Relaxed structures: Fm-3m Pt(111) on P21/m TaSe3(10-1)

14 cells of Pt(111) on 2 of TaSe3(10-1), with [2-31] along [010]; the film is strained by −4.3% and −4.5% in the plane and +5.8% along its normal. The learned potential PET-MAD placed the film on the substrate, for up to three pairs of terminations. DFT then relaxed up to 6 Å on each side of the interface, with the rest of the substrate held and the rest of the film rigid, and the same atoms of each slab alone.

The interface (84 Pt, 48 Se and 16 Ta atoms), relaxed in r2SCAN+rVV10:
148
Lattice="7.032 0 0 0 12.207 0 0 0 43.2" pbc="T T F"
Se 2.636 11.78 7.006
Se 6.152 11.78 7.006
Se 2.637 9.269 7.449
Se 6.153 9.269 7.449
Se 2.636 6.696 8.173
Se 6.152 6.696 8.173
Ta 0.879 10.828 8.699
Ta 4.395 10.828 8.699
Se 0.876 1.326 9.112
Se 4.393 1.326 9.112
Se 2.636 4.012 9.184
Se 6.152 4.012 9.184
Ta 0.88 5.842 9.93
Ta 4.396 5.842 9.93
Se 0.877 8.641 10.334
Se 4.393 8.641 10.334
Se 2.635 11.315 10.624
Se 6.151 11.315 10.624
Ta 2.637 1.895 11.022
Ta 6.153 1.895 11.022
Se 0.878 3.719 11.787
Se 4.394 3.719 11.787
Se 2.634 6.418 11.828
Se 6.15 6.418 11.828
Ta 2.637 9.124 12.267
Ta 6.153 9.124 12.267
Se 0.879 1.038 12.789
Se 4.395 1.038 12.789
Se 0.879 10.684 13.497
Se 4.395 10.684 13.497
Se 0.879 8.144 13.929
Se 4.395 8.144 13.929
Se 2.637 5.171 15.193
Se 6.153 5.171 15.193
Se 2.637 2.632 15.624
Se 6.153 2.632 15.624
Se 2.637 0.071 16.332
Se 6.153 0.071 16.332
Ta 0.879 4.191 16.854
Ta 4.395 4.191 16.854
Se 0.872 6.851 17.376
Se 4.386 6.858 17.376
Se 6.162 9.491 17.449
Se 2.628 9.492 17.458
Ta 0.883 11.385 18.021
Ta 4.398 11.36 17.983
Se 4.394 1.936 18.498
Se 0.888 1.949 18.56
Se 2.643 4.601 18.85
Se 6.14 4.594 18.835
Ta 2.625 7.33 19.275
Ta 6.145 7.331 19.273
Se 2.689 11.798 19.881
Se 6.133 11.787 19.869
Se 0.873 8.986 20.339
Se 4.388 9.013 20.324
Ta 2.731 2.305 20.53
Ta 6.079 2.276 20.483
Se 0.839 6.538 21.133
Se 4.377 6.656 21.171
Se 0.852 3.86 21.619
Se 4.436 4.002 21.623
Se 0.892 0.88 21.802
Se 4.375 0.884 22.028
Pt 4.412 7.047 23.901
Pt 0.403 3.575 24.037
Pt 4.89 4.434 24.012
Pt 5.408 1.811 24.082
Pt 6.928 6.197 24.052
Pt 1.901 7.917 24.12
Pt 6.429 8.779 24.069
Pt 3.917 9.618 24.1
Pt 1.401 10.488 24.126
Pt 3.405 0 24.196
Pt 0.889 0.925 24.173
Pt 2.892 2.676 24.195
Pt 2.395 5.328 24.191
Pt 5.929 11.346 24.191
Pt 6.411 2.686 26.416
Pt 5.895 5.287 26.41
Pt 5.394 7.902 26.437
Pt 3.401 6.182 26.522
Pt 0.875 7.035 26.538
Pt 2.892 8.788 26.537
Pt 6.921 0.069 26.552
Pt 4.412 0.948 26.587
Pt 1.895 1.811 26.563
Pt 3.898 3.562 26.554
Pt 1.384 4.427 26.557
Pt 0.377 9.648 26.553
Pt 4.907 10.525 26.58
Pt 2.401 11.4 26.552
Pt 3.402 0.056 28.948
Pt 0.89 0.929 28.917
Pt 5.419 1.811 28.922
Pt 0.388 3.543 28.897
Pt 4.916 4.42 28.89
Pt 2.395 5.286 28.945
Pt 6.911 6.151 28.902
Pt 4.407 7.027 28.885
Pt 1.889 7.897 28.93
Pt 6.407 8.765 28.909
Pt 3.898 9.641 28.93
Pt 1.386 10.515 28.935
Pt 2.903 2.675 28.96
Pt 5.911 11.392 28.956
Pt 4.445 0.829 31.334
Pt 1.934 1.701 31.334
Pt 6.455 2.573 31.334
Pt 3.943 3.445 31.334
Pt 1.432 4.317 31.334
Pt 5.952 5.189 31.334
Pt 3.441 6.061 31.334
Pt 0.929 6.933 31.334
Pt 5.45 7.805 31.334
Pt 2.938 8.677 31.334
Pt 0.427 9.549 31.334
Pt 4.948 10.421 31.334
Pt 2.436 11.293 31.334
Pt 6.957 12.164 31.334
Pt 1.428 0.241 33.727
Pt 5.949 1.113 33.727
Pt 3.437 1.985 33.727
Pt 0.926 2.857 33.727
Pt 5.447 3.729 33.727
Pt 2.935 4.601 33.727
Pt 0.424 5.473 33.727
Pt 4.944 6.345 33.727
Pt 2.433 7.217 33.727
Pt 6.953 8.089 33.727
Pt 4.442 8.961 33.727
Pt 1.931 9.833 33.727
Pt 6.451 10.705 33.727
Pt 3.94 11.576 33.727
Pt 2.931 0.532 36.173
Pt 0.419 1.404 36.173
Pt 4.94 2.276 36.173
Pt 2.428 3.148 36.173
Pt 6.949 4.02 36.173
Pt 4.438 4.892 36.173
Pt 1.926 5.764 36.173
Pt 6.447 6.636 36.173
Pt 3.935 7.507 36.173
Pt 1.424 8.379 36.173
Pt 5.944 9.251 36.173
Pt 3.433 10.123 36.173
Pt 0.922 10.995 36.173
Pt 5.442 11.867 36.173

The slab of P21/m TaSe3(10-1) alone (48 Se and 16 Ta atoms), relaxed in r2SCAN+rVV10:
64
Lattice="7.032 0 0 0 12.207 0 0 0 28.8" pbc="T T F"
Se 2.636 11.78 6.846
Se 6.152 11.78 6.846
Se 2.637 9.269 7.289
Se 6.153 9.269 7.289
Se 2.636 6.696 8.012
Se 6.152 6.696 8.012
Ta 0.879 10.828 8.538
Ta 4.395 10.828 8.538
Se 0.876 1.326 8.951
Se 4.393 1.326 8.951
Se 2.636 4.012 9.023
Se 6.152 4.012 9.023
Ta 0.88 5.842 9.77
Ta 4.396 5.842 9.77
Se 0.877 8.641 10.174
Se 4.393 8.641 10.174
Se 2.635 11.315 10.464
Se 6.151 11.315 10.464
Ta 2.637 1.895 10.862
Ta 6.153 1.895 10.862
Se 0.878 3.719 11.627
Se 4.394 3.719 11.627
Se 2.634 6.418 11.668
Se 6.15 6.418 11.668
Ta 2.637 9.124 12.107
Ta 6.153 9.124 12.107
Se 0.879 1.038 12.629
Se 4.395 1.038 12.629
Se 0.879 10.684 13.337
Se 4.395 10.684 13.337
Se 0.879 8.144 13.769
Se 4.395 8.144 13.769
Se 2.637 5.171 15.032
Se 6.153 5.171 15.032
Se 2.637 2.632 15.464
Se 6.153 2.632 15.464
Se 2.637 0.071 16.172
Se 6.153 0.071 16.172
Ta 0.879 4.191 16.694
Ta 4.395 4.191 16.694
Se 0.878 6.893 17.11
Se 4.394 6.893 17.11
Se 2.637 9.591 17.174
Se 6.153 9.591 17.174
Ta 0.879 11.417 17.947
Ta 4.395 11.417 17.947
Se 0.879 1.999 18.345
Se 4.395 1.999 18.345
Se 2.637 4.67 18.632
Se 6.153 4.67 18.632
Ta 2.637 7.467 19.015
Ta 6.153 7.467 19.015
Se 0.879 9.294 19.76
Se 4.395 9.294 19.759
Se 2.637 11.97 19.869
Se 6.153 11.97 19.869
Ta 2.637 2.478 20.283
Ta 6.153 2.478 20.283
Se 0.878 6.615 20.788
Se 4.394 6.615 20.787
Se 0.879 4.049 21.512
Se 4.395 4.049 21.513
Se 0.879 1.5 21.937
Se 4.395 1.5 21.937

The strained slab of Fm-3m Pt(111) alone (84 Pt atoms), relaxed in r2SCAN+rVV10:
84
Lattice="7.032 0 0 0 12.207 0 0 0 25.6" pbc="T T F"
Pt 3.079 0.776 6.834
Pt 0.568 1.648 6.835
Pt 5.088 2.52 6.835
Pt 2.577 3.392 6.834
Pt 0.066 4.264 6.834
Pt 4.586 5.136 6.835
Pt 2.075 6.008 6.835
Pt 6.595 6.88 6.834
Pt 4.084 7.752 6.834
Pt 1.573 8.623 6.835
Pt 6.093 9.495 6.834
Pt 3.582 10.367 6.834
Pt 1.07 11.239 6.835
Pt 5.591 12.111 6.835
Pt 4.428 0.602 9.24
Pt 1.917 1.473 9.24
Pt 6.437 2.345 9.24
Pt 3.926 3.217 9.24
Pt 1.415 4.089 9.24
Pt 5.935 4.961 9.24
Pt 3.424 5.833 9.24
Pt 0.912 6.705 9.24
Pt 5.433 7.577 9.24
Pt 2.921 8.449 9.24
Pt 0.41 9.321 9.24
Pt 4.931 10.193 9.24
Pt 2.419 11.065 9.24
Pt 6.94 11.937 9.24
Pt 5.701 0.239 11.622
Pt 3.189 1.111 11.622
Pt 0.678 1.983 11.622
Pt 5.199 2.854 11.622
Pt 2.687 3.726 11.622
Pt 0.176 4.598 11.622
Pt 4.696 5.47 11.622
Pt 2.185 6.342 11.622
Pt 6.705 7.214 11.622
Pt 4.194 8.086 11.622
Pt 1.683 8.958 11.622
Pt 6.203 9.83 11.622
Pt 3.692 10.702 11.622
Pt 1.18 11.574 11.622
Pt 4.498 0.83 14.021
Pt 1.987 1.702 14.021
Pt 6.507 2.574 14.021
Pt 3.996 3.446 14.021
Pt 1.484 4.318 14.021
Pt 6.005 5.19 14.021
Pt 3.494 6.062 14.021
Pt 0.982 6.934 14.021
Pt 5.503 7.806 14.021
Pt 2.991 8.678 14.021
Pt 0.48 9.55 14.021
Pt 5 10.421 14.021
Pt 2.489 11.293 14.021
Pt 7.01 12.165 14.021
Pt 1.481 0.242 16.414
Pt 6.002 1.114 16.414
Pt 3.49 1.986 16.414
Pt 0.979 2.858 16.414
Pt 5.499 3.73 16.414
Pt 2.988 4.602 16.414
Pt 0.476 5.474 16.414
Pt 4.997 6.346 16.414
Pt 2.486 7.218 16.414
Pt 7.006 8.09 16.414
Pt 4.495 8.962 16.414
Pt 1.983 9.834 16.414
Pt 6.504 10.706 16.414
Pt 3.992 11.577 16.414
Pt 2.983 0.533 18.861
Pt 0.472 1.405 18.861
Pt 4.993 2.277 18.861
Pt 2.481 3.149 18.861
Pt 7.002 4.021 18.861
Pt 4.49 4.893 18.861
Pt 1.979 5.764 18.861
Pt 6.499 6.636 18.861
Pt 3.988 7.508 18.861
Pt 1.477 8.38 18.861
Pt 5.997 9.252 18.861
Pt 3.486 10.124 18.861
Pt 0.974 10.996 18.861
Pt 5.495 11.868 18.861
